Relaxed structures: Os on InP(001)

The contact is strained to fit the semiconductor's face, in one or more orientations, and the learned potential PET-MAD chose the terminations. DFT then relaxed each cell, with the semiconductor's middle held.

A periodic cell with two interfaces (In32Os65P39), relaxed in r2SCAN:
136
Lattice="8.349 0 0 0 8.349 0 0.2026 2.1713 37.9769" pbc="T T T"
P 0 2.087 0
P 4.175 2.087 0
P 0 6.262 0
P 4.175 6.262 0
In 2.087 2.087 1.476
In 6.262 2.087 1.476
In 2.087 6.262 1.476
In 6.262 6.262 1.476
P 2.087 4.175 2.952
P 6.262 4.175 2.952
P 2.087 8.349 2.952
P 6.262 8.349 2.952
In 4.175 4.175 4.428
In 8.349 4.175 4.428
In 4.175 8.349 4.428
In 8.349 8.349 4.428
P 4.162 2.086 5.896
P 8.366 2.086 5.897
P 4.162 6.263 5.915
P 8.366 6.263 5.916
In 6.264 2.107 7.348
In 2.091 2.025 7.401
In 2.09 6.293 7.438
In 6.264 6.29 7.381
P 6.263 4.187 8.823
P 6.265 8.39 8.824
P 2.093 4.136 8.884
P 2.094 8.349 8.988
In 4.174 4.027 10.391
In 8.357 4.025 10.38
In 4.261 8.556 10.478
In 8.274 8.56 10.471
P 6.279 2.503 11.767
P 5.142 6.163 11.871
P 7.431 6.164 11.868
P 2.097 1.936 11.983
P 2.108 6.12 11.992
Os 2.109 4.009 13.141
Os 4.917 4.021 13.084
Os 7.651 4.022 13.084
Os 4.89 8.184 13.115
Os 7.681 8.184 13.114
Os 2.111 8.216 13.166
Os 0.703 1.938 13.982
Os 3.517 1.939 13.98
Os 6.287 1.923 13.996
Os 0.728 6.113 13.975
Os 3.49 6.112 13.975
Os 6.286 6.108 14.024
Os 0.709 4.021 15.503
Os 3.511 4.022 15.505
Os 6.286 4.021 15.55
Os 0.715 8.197 15.511
Os 3.506 8.196 15.51
Os 6.286 8.192 15.54
Os 2.111 1.941 16.305
Os 4.886 1.938 16.34
Os 7.685 1.938 16.344
Os 2.109 6.102 16.313
Os 4.885 6.106 16.346
Os 7.689 6.105 16.35
Os 2.112 4.021 17.921
Os 4.899 4.021 17.934
Os 7.672 4.02 17.939
Os 2.113 8.197 17.903
Os 4.89 8.199 17.911
Os 7.678 8.199 17.914
Os 0.723 1.932 18.732
Os 3.502 1.932 18.731
Os 6.285 1.932 18.735
Os 0.718 6.111 18.732
Os 3.505 6.109 18.732
Os 6.285 6.113 18.736
Os 0.715 4.023 20.306
Os 3.508 4.023 20.31
Os 6.287 4.022 20.31
Os 0.71 8.192 20.295
Os 3.517 8.193 20.294
Os 6.275 8.196 20.312
Os 2.115 1.969 21.1
Os 4.884 1.963 21.11
Os 7.685 1.958 21.098
Os 2.113 6.071 21.116
Os 4.885 6.08 21.141
Os 7.679 6.088 21.128
Os 2.114 8.198 22.562
Os 4.915 8.195 22.611
Os 7.651 8.197 22.592
Os 2.112 4.018 22.818
Os 4.902 4.018 22.801
Os 7.664 4.011 22.791
Os 3.528 1.84 23.507
Os 0.694 1.853 23.493
Os 0.696 6.178 23.495
Os 3.517 6.189 23.523
Os 6.303 1.868 23.578
Os 6.294 6.196 23.564
P 2.05 7.713 24.81
Os 3.486 3.962 25.134
Os 0.735 3.982 25.163
Os 6.291 4.076 25.225
Os 8.067 8.172 25.223
Os 4.351 8.152 25.407
P 4.842 2.108 25.465
P 7.756 2.125 25.503
P 2.09 2.134 25.553
P 4.704 5.87 25.566
P 7.874 5.891 25.572
In 6.318 8.251 27.407
In 2.197 4.435 27.523
In 2.785 8.633 27.599
In 6.408 4.133 27.901
P 2.239 6.494 29.023
P 6.452 1.937 29.127
P 2.32 2.32 29.1
P 6.43 6.335 29.147
In 0.233 2.125 30.571
In 4.367 2.18 30.626
In 0.206 6.358 30.588
In 4.298 6.352 30.574
P 0.202 4.242 32.038
P 4.377 4.279 32.07
P 0.208 8.423 32.082
P 4.365 8.426 32.073
In 2.29 4.258 33.549
In 6.464 4.258 33.549
In 2.29 8.433 33.549
In 6.464 8.433 33.549
P 2.29 2.171 35.025
P 6.464 2.171 35.025
P 2.29 6.346 35.025
P 6.464 6.346 35.025
In 0.203 2.171 36.501
In 4.377 2.171 36.501
In 0.203 6.346 36.501
In 4.377 6.346 36.501
